Relaxed structures: SrCu

One point defect at a time was put into SrCu: Sr vacancy (site 2 of 2); Sr interstitial. The perfect cell has 32 atoms. Its lattice was held, and the atoms relaxed.

A neutral Sr vacancy (site 2 of 2) in SrCu (Pnma), 32-atom cell, relaxed in r2SCAN:
31
Lattice="0 4.3488 6.2521 0 -4.3488 6.2521 16.6508 0 0" pbc="T T T"
Sr 8.934 1.087 1.704
Cu 6.542 -1.057 1.806
Cu 6.088 1.087 2.953
Sr 3.668 -1.091 3.092
Sr 13.039 1.087 3.13
Cu 10.584 -1.087 3.44
Cu 10.155 1.087 4.546
Sr 7.644 -1.163 4.721
Sr 16.074 -1.097 4.712
Sr 16.074 3.271 4.712
Cu 1.89 1.087 4.806
Cu 1.859 -3.262 4.86
Cu 2.237 -1.072 5.944
Cu 2.237 3.247 5.944
Sr 11.915 -1.095 6.25
Sr 4.697 1.087 6.222
Sr 11.915 3.269 6.25
Cu 14.353 -3.262 6.508
Cu 14.351 1.087 6.501
Cu 14.784 -1.089 7.596
Cu 14.784 3.263 7.596
Sr 0.596 -3.262 7.749
Sr 0.605 1.087 7.738
Sr 8.934 1.087 7.874
Cu 6.542 -1.117 8.058
Cu 6.079 1.087 8.927
Sr 3.668 -1.084 9.345
Sr 13.039 1.087 9.365
Cu 10.584 -1.087 9.692
Cu 10.158 1.087 10.778
Sr 7.644 -1.011 10.973

A neutral Sr vacancy (site 2 of 2) in SrCu (Pnma), 32-atom cell, relaxed in PBEsol:
31
Lattice="0 4.2994 6.1455 0 -4.2994 6.1455 16.3327 0 0" pbc="T T T"
Cu 6.415 -1.041 1.744
Sr 8.768 1.075 1.653
Cu 5.958 1.075 2.913
Sr 3.587 -1.075 3.046
Sr 12.794 1.075 3.076
Cu 10.388 -1.074 3.344
Cu 9.943 1.075 4.478
Sr 7.493 -1.151 4.633
Sr 15.771 -1.086 4.632
Sr 15.771 3.235 4.632
Cu 1.846 1.075 4.726
Cu 1.832 -3.225 4.775
Cu 2.217 -1.064 5.888
Cu 2.217 3.214 5.888
Sr 11.684 -1.079 6.143
Sr 4.619 1.075 6.122
Sr 11.684 3.229 6.143
Cu 14.069 -3.225 6.367
Cu 14.07 1.075 6.363
Cu 14.512 -1.076 7.487
Cu 14.512 3.226 7.487
Sr 0.583 -3.225 7.629
Sr 0.597 1.075 7.62
Sr 8.76 1.075 7.723
Cu 6.415 -1.109 7.89
Cu 5.952 1.075 8.809
Sr 3.587 -1.075 9.192
Sr 12.793 1.075 9.208
Cu 10.388 -1.075 9.49
Cu 9.955 1.075 10.605
Sr 7.493 -0.999 10.779

A neutral Sr interstitial in SrCu (Pnma), 32-atom cell, relaxed in r2SCAN:
33
Lattice="0 4.3488 6.2521 0 -4.3488 6.2521 16.6508 0 0" pbc="T T T"
Cu 6.116 1.087 2.545
Sr 3.641 -1.121 2.951
Sr 13.349 1.087 3.207
Cu 11.006 -1.242 3.455
Sr 7.35 -1.191 4.454
Cu 1.887 -3.262 4.736
Cu 10.419 -3.262 4.732
Sr 16.184 -1.093 4.675
Cu 1.835 1.087 4.683
Sr 9.928 1.087 4.78
Cu 2.311 -1.092 5.846
Cu 2.311 3.266 5.846
Sr 4.492 1.087 6.009
Sr 4.601 -3.262 6.17
Sr 12.254 -1.221 6.437
Sr 12.254 3.396 6.437
Cu 14.611 -3.262 6.539
Cu 14.509 1.087 6.459
Cu 7.216 1.087 6.6
Sr 8.921 -3.262 7.491
Cu 15.032 -1.076 7.619
Cu 15.032 3.25 7.619
Sr 0.729 -3.262 7.716
Cu 6.519 -1.054 7.66
Sr 0.689 1.087 7.675
Cu 6.519 3.228 7.66
Sr 9.339 1.087 8.322
Cu 6.027 1.087 8.793
Sr 3.641 -1.054 9.203
Sr 13.336 1.087 9.394
Cu 11.006 -0.932 9.707
Sr 7.35 -0.984 10.706
Sr 16.184 -1.081 10.927

A neutral Sr interstitial in SrCu (Pnma), 32-atom cell, relaxed in PBEsol:
33
Lattice="0 4.2994 6.1455 0 -4.2994 6.1455 16.3327 0 0" pbc="T T T"
Cu 5.994 1.075 2.558
Sr 3.567 -1.107 2.905
Sr 13.092 1.075 3.138
Cu 10.791 -1.203 3.361
Sr 7.244 -1.204 4.383
Cu 1.843 -3.225 4.638
Sr 15.859 -1.08 4.59
Cu 1.784 1.075 4.588
Cu 10.21 -3.225 4.658
Sr 9.738 1.075 4.726
Cu 2.269 -1.081 5.776
Cu 2.269 3.23 5.776
Sr 4.406 1.075 5.897
Sr 4.532 -3.225 6.06
Sr 12.009 -1.208 6.319
Cu 14.211 1.075 6.329
Sr 12.009 3.357 6.319
Cu 14.319 -3.225 6.391
Cu 7.088 1.075 6.447
Sr 8.764 -3.225 7.406
Cu 6.406 -1.052 7.528
Cu 14.746 -1.063 7.507
Cu 6.406 3.202 7.528
Cu 14.746 3.212 7.507
Sr 0.72 -3.225 7.586
Sr 0.682 1.075 7.552
Sr 9.165 1.075 8.166
Cu 5.907 1.075 8.656
Sr 3.567 -1.043 9.05
Sr 13.079 1.075 9.238
Cu 10.791 -0.946 9.506
Sr 7.244 -0.946 10.529
Sr 15.859 -1.07 10.736
